Relaxed structures from a DFT study of CHCCCH adsorbed on Mo(321)

They can include metastable forms and reference structures, such as a clean host or a free molecule. Learned potentials proposed many of the starting structures, and made any amorphous part.

A slab (C4H2Mo66), relaxed in rev-vdW-DF2 with the first 30 atoms held:
72
Lattice="9.9571 0 0 -1.9914 11.1768 0 0 0 25" pbc="T T F"
Mo 0 0 6
Mo 7.966 1.863 6
Mo 5.974 3.726 6
Mo 3.983 5.588 6
Mo 1.991 7.451 6
Mo 0 9.314 6
Mo 2.987 0.532 6.841
Mo 0.996 2.395 6.841
Mo 8.961 4.258 6.841
Mo 6.97 6.121 6.841
Mo 4.978 7.983 6.841
Mo 2.987 9.846 6.841
Mo 5.974 1.065 7.683
Mo 3.983 2.927 7.683
Mo 1.991 4.79 7.683
Mo 0 6.653 7.683
Mo 7.966 8.516 7.683
Mo 5.974 10.379 7.683
Mo 8.961 1.597 8.525
Mo 6.97 3.46 8.525
Mo 4.978 5.322 8.525
Mo 2.987 7.185 8.525
Mo 0.996 9.048 8.525
Mo -0.996 10.911 8.525
Mo 3.983 0.266 9.366
Mo 1.991 2.129 9.366
Mo 0 3.992 9.366
Mo 7.966 5.854 9.366
Mo 5.974 7.717 9.366
Mo 3.983 9.58 9.366
Mo 6.982 0.789 10.208
Mo 4.997 2.653 10.217
Mo 3.004 4.52 10.201
Mo 1.011 6.37 10.219
Mo -0.971 8.243 10.223
Mo 6.989 10.112 10.204
Mo 0.035 1.304 11.068
Mo 8 3.183 11.057
Mo 6.034 5.046 11.057
Mo 4.014 6.901 11.074
Mo 2.029 8.737 11.098
Mo 0.042 10.618 11.077
Mo 3.008 1.844 11.921
Mo 1.033 3.708 11.896
Mo -0.945 5.58 11.913
Mo 7.029 7.451 11.884
Mo 5.009 9.301 11.918
Mo 3.005 11.134 11.92
Mo 4.057 4.274 12.715
Mo 7.984 0.521 12.765
Mo 6.034 2.33 12.762
Mo 0.019 8.002 12.783
Mo 7.981 9.838 12.767
Mo 1.982 6.102 12.857
Mo 0.968 1.086 13.517
Mo 8.933 2.925 13.474
Mo 6.907 4.8 13.518
Mo 4.966 6.777 13.525
Mo 0.951 10.384 13.511
Mo 2.946 8.522 13.595
Mo 4.013 1.68 14.243
Mo -0.144 5.257 14.25
Mo 7.894 7.194 14.216
Mo 3.944 10.88 14.233
Mo 1.822 3.426 14.276
Mo 5.987 9.086 14.251
C 5.26 3.532 14.528
C 3.547 5.334 14.527
C 3.088 6.645 14.83
C 3.869 3.938 14.855
H 6.032 3.968 15.259
H 2.809 6.877 15.87

A slab (C4H2Mo66), relaxed in rev-vdW-DF2 with the first 30 atoms held:
72
Lattice="9.9571 0 0 -1.9914 11.1768 0 0 0 25" pbc="T T F"
Mo 0 0 6
Mo 7.966 1.863 6
Mo 5.974 3.726 6
Mo 3.983 5.588 6
Mo 1.991 7.451 6
Mo 0 9.314 6
Mo 2.987 0.532 6.841
Mo 0.996 2.395 6.841
Mo 8.961 4.258 6.841
Mo 6.97 6.121 6.841
Mo 4.978 7.983 6.841
Mo 2.987 9.846 6.841
Mo 5.974 1.065 7.683
Mo 3.983 2.927 7.683
Mo 1.991 4.79 7.683
Mo 0 6.653 7.683
Mo 7.966 8.516 7.683
Mo 5.974 10.379 7.683
Mo 8.961 1.597 8.525
Mo 6.97 3.46 8.525
Mo 4.978 5.322 8.525
Mo 2.987 7.185 8.525
Mo 0.996 9.048 8.525
Mo -0.996 10.911 8.525
Mo 3.983 0.266 9.366
Mo 1.991 2.129 9.366
Mo 0 3.992 9.366
Mo 7.966 5.854 9.366
Mo 5.974 7.717 9.366
Mo 3.983 9.58 9.366
Mo 6.984 0.786 10.208
Mo 4.989 2.659 10.224
Mo 3.008 4.517 10.227
Mo 1.014 6.378 10.213
Mo -0.972 8.242 10.207
Mo 6.976 10.111 10.223
Mo 7.987 3.173 11.043
Mo 0.047 10.619 11.045
Mo 0.039 1.309 11.055
Mo 6.005 5.029 11.072
Mo 4.018 6.893 11.072
Mo 2.038 8.752 11.07
Mo 5.006 0.001 11.87
Mo 3.032 1.861 11.909
Mo 1.013 3.688 11.925
Mo -0.969 5.586 11.908
Mo 6.997 7.416 11.898
Mo 4.997 9.297 11.922
Mo 8.027 9.758 12.739
Mo 8.01 0.547 12.825
Mo 5.982 2.37 12.763
Mo 3.997 4.269 12.795
Mo 2.006 6.082 12.778
Mo 0.047 7.97 12.761
Mo 1.018 0.96 13.492
Mo 6.939 4.798 13.496
Mo 4.942 6.653 13.493
Mo 2.997 8.528 13.48
Mo 1.021 10.397 13.472
Mo 8.9 3.052 13.551
Mo 3.973 1.552 14.233
Mo -0.04 5.417 14.241
Mo 7.904 7.192 14.244
Mo 1.811 3.37 14.251
Mo 5.988 9.046 14.277
Mo 3.911 10.924 14.358
C 9.14 1.086 14.667
C 8.192 0.062 14.952
C 0.083 2.065 15.2
C 5.415 10.531 15.842
H 0.216 2.141 16.289
H 5.466 10.552 16.934

A slab (C4H2Mo66), relaxed in rev-vdW-DF2 with the first 30 atoms held:
72
Lattice="9.9571 0 0 -1.9914 11.1768 0 0 0 25" pbc="T T F"
Mo 0 0 6
Mo 7.966 1.863 6
Mo 5.974 3.726 6
Mo 3.983 5.588 6
Mo 1.991 7.451 6
Mo 0 9.314 6
Mo 2.987 0.532 6.841
Mo 0.996 2.395 6.841
Mo 8.961 4.258 6.841
Mo 6.97 6.121 6.841
Mo 4.978 7.983 6.841
Mo 2.987 9.846 6.841
Mo 5.974 1.065 7.683
Mo 3.983 2.927 7.683
Mo 1.991 4.79 7.683
Mo 0 6.653 7.683
Mo 7.966 8.516 7.683
Mo 5.974 10.379 7.683
Mo 8.961 1.597 8.525
Mo 6.97 3.46 8.525
Mo 4.978 5.322 8.525
Mo 2.987 7.185 8.525
Mo 0.996 9.048 8.525
Mo -0.996 10.911 8.525
Mo 3.983 0.266 9.366
Mo 1.991 2.129 9.366
Mo 0 3.992 9.366
Mo 7.966 5.854 9.366
Mo 5.974 7.717 9.366
Mo 3.983 9.58 9.366
Mo 6.993 0.778 10.217
Mo 5 2.648 10.215
Mo 3.007 4.504 10.219
Mo 1.019 6.378 10.209
Mo -0.977 8.248 10.217
Mo 6.984 10.106 10.219
Mo 0.023 10.628 11.04
Mo 0.034 1.293 11.076
Mo 8.005 3.17 11.068
Mo 6.008 5.032 11.064
Mo 4.018 6.896 11.061
Mo 2.026 8.766 11.072
Mo 3.016 1.829 11.931
Mo 1.019 3.691 11.91
Mo -0.958 5.566 11.89
Mo 7.003 7.42 11.897
Mo 5.018 9.298 11.927
Mo 3.028 11.171 11.929
Mo 6.062 2.39 12.746
Mo 0.01 7.97 12.745
Mo 8.034 0.54 12.79
Mo 4.002 4.249 12.771
Mo 2.022 6.124 12.761
Mo 8.003 9.841 12.758
Mo 8.957 2.976 13.486
Mo 6.932 4.805 13.496
Mo 4.97 6.66 13.485
Mo 3.016 8.498 13.531
Mo 0.921 10.34 13.534
Mo 1.008 1.076 13.63
Mo -0.032 5.326 14.22
Mo 7.942 7.147 14.21
Mo 5.989 9.03 14.211
Mo 4.042 1.694 14.265
Mo 1.899 3.519 14.264
Mo 3.928 10.871 14.276
C 2.596 0.447 15.326
C 2.275 9.621 15.258
C 1.876 10.983 15.431
C 2.139 1.781 15.554
H 1.979 8.905 16.042
H 1.989 2.096 16.601

A slab (C4H2Mo66), relaxed in rev-vdW-DF2 with the first 30 atoms held:
72
Lattice="9.9571 0 0 -1.9914 11.1768 0 0 0 25" pbc="T T F"
Mo 0 0 6
Mo 7.966 1.863 6
Mo 5.974 3.726 6
Mo 3.983 5.588 6
Mo 1.991 7.451 6
Mo 0 9.314 6
Mo 2.987 0.532 6.841
Mo 0.996 2.395 6.841
Mo 8.961 4.258 6.841
Mo 6.97 6.121 6.841
Mo 4.978 7.983 6.841
Mo 2.987 9.846 6.841
Mo 5.974 1.065 7.683
Mo 3.983 2.927 7.683
Mo 1.991 4.79 7.683
Mo 0 6.653 7.683
Mo 7.966 8.516 7.683
Mo 5.974 10.379 7.683
Mo 8.961 1.597 8.525
Mo 6.97 3.46 8.525
Mo 4.978 5.322 8.525
Mo 2.987 7.185 8.525
Mo 0.996 9.048 8.525
Mo -0.996 10.911 8.525
Mo 3.983 0.266 9.366
Mo 1.991 2.129 9.366
Mo 0 3.992 9.366
Mo 7.966 5.854 9.366
Mo 5.974 7.717 9.366
Mo 3.983 9.58 9.366
Mo 6.994 0.793 10.22
Mo 4.998 2.651 10.213
Mo 3 4.513 10.217
Mo 1.011 6.383 10.221
Mo -0.98 8.229 10.226
Mo 6.989 10.103 10.21
Mo 5.998 5.043 11.033
Mo 0.049 1.311 11.061
Mo 8.004 3.183 11.083
Mo 4.021 6.896 11.069
Mo 2.026 8.756 11.071
Mo 0.044 10.603 11.069
Mo 3.03 1.83 11.904
Mo 1.065 3.723 11.883
Mo -0.963 5.542 11.937
Mo 6.986 7.425 11.915
Mo 5.007 9.293 11.917
Mo 3.033 11.154 11.907
Mo 5.966 2.403 12.747
Mo 8.003 0.5 12.77
Mo 3.998 4.253 12.75
Mo 2.034 6.138 12.796
Mo 0.004 7.933 12.793
Mo 8.003 9.837 12.77
Mo 1.028 1.052 13.469
Mo 8.981 2.865 13.533
Mo 4.946 6.676 13.496
Mo 2.928 8.52 13.489
Mo 0.999 10.36 13.502
Mo 6.829 4.807 13.56
Mo 3.942 1.569 14.219
Mo 1.972 3.458 14.2
Mo 5.952 9.026 14.232
Mo -0.045 5.256 14.28
Mo 7.935 7.255 14.275
Mo 4.067 11.005 14.257
C 7.491 1.532 14.821
C 7.22 2.956 14.835
C 8.087 4.024 15.203
C 7.973 5.408 15.485
H 8.059 1.179 15.704
H 7.463 5.689 16.423

A slab (C4H2Mo66), relaxed in rev-vdW-DF2 with the first 30 atoms held:
72
Lattice="9.9571 0 0 -1.9914 11.1768 0 0 0 25" pbc="T T F"
Mo 0 0 6
Mo 7.966 1.863 6
Mo 5.974 3.726 6
Mo 3.983 5.588 6
Mo 1.991 7.451 6
Mo 0 9.314 6
Mo 2.987 0.532 6.841
Mo 0.996 2.395 6.841
Mo 8.961 4.258 6.841
Mo 6.97 6.121 6.841
Mo 4.978 7.983 6.841
Mo 2.987 9.846 6.841
Mo 5.974 1.065 7.683
Mo 3.983 2.927 7.683
Mo 1.991 4.79 7.683
Mo 0 6.653 7.683
Mo 7.966 8.516 7.683
Mo 5.974 10.379 7.683
Mo 8.961 1.597 8.525
Mo 6.97 3.46 8.525
Mo 4.978 5.322 8.525
Mo 2.987 7.185 8.525
Mo 0.996 9.048 8.525
Mo -0.996 10.911 8.525
Mo 3.983 0.266 9.366
Mo 1.991 2.129 9.366
Mo 0 3.992 9.366
Mo 7.966 5.854 9.366
Mo 5.974 7.717 9.366
Mo 3.983 9.58 9.366
Mo 6.989 0.783 10.229
Mo 5.001 2.65 10.21
Mo 3.002 4.523 10.217
Mo 1.013 6.378 10.196
Mo -0.988 8.242 10.225
Mo 6.989 10.109 10.226
Mo 2.005 8.761 11.016
Mo 0.04 1.308 11.08
Mo 8.015 3.155 11.08
Mo 6.026 5.031 11.053
Mo 4.02 6.904 11.062
Mo 0.034 10.625 11.073
Mo 3.019 1.835 11.909
Mo 1.034 3.71 11.914
Mo -0.951 5.572 11.903
Mo 7.031 7.445 11.88
Mo 5.008 9.278 11.924
Mo 3.008 11.156 11.921
Mo 4.043 4.178 12.736
Mo 0.027 7.977 12.747
Mo 7.978 0.473 12.808
Mo 6.023 2.377 12.777
Mo 2.018 6.126 12.783
Mo 7.983 9.855 12.81
Mo 0.977 1.072 13.501
Mo 8.973 2.934 13.503
Mo 6.965 4.792 13.486
Mo 4.981 6.572 13.501
Mo 2.893 8.591 13.515
Mo 0.96 10.418 13.49
Mo 2.043 3.52 14.246
Mo 7.935 7.17 14.216
Mo 3.979 1.584 14.252
Mo -0.081 5.338 14.261
Mo 5.868 8.939 14.293
Mo 3.945 10.945 14.294
C 3.216 6.498 14.743
C 2.113 5.6 15.026
C 3.973 7.644 15.112
C 3.955 9.02 15.519
H 1.409 6.041 15.795
H 3.47 9.284 16.474
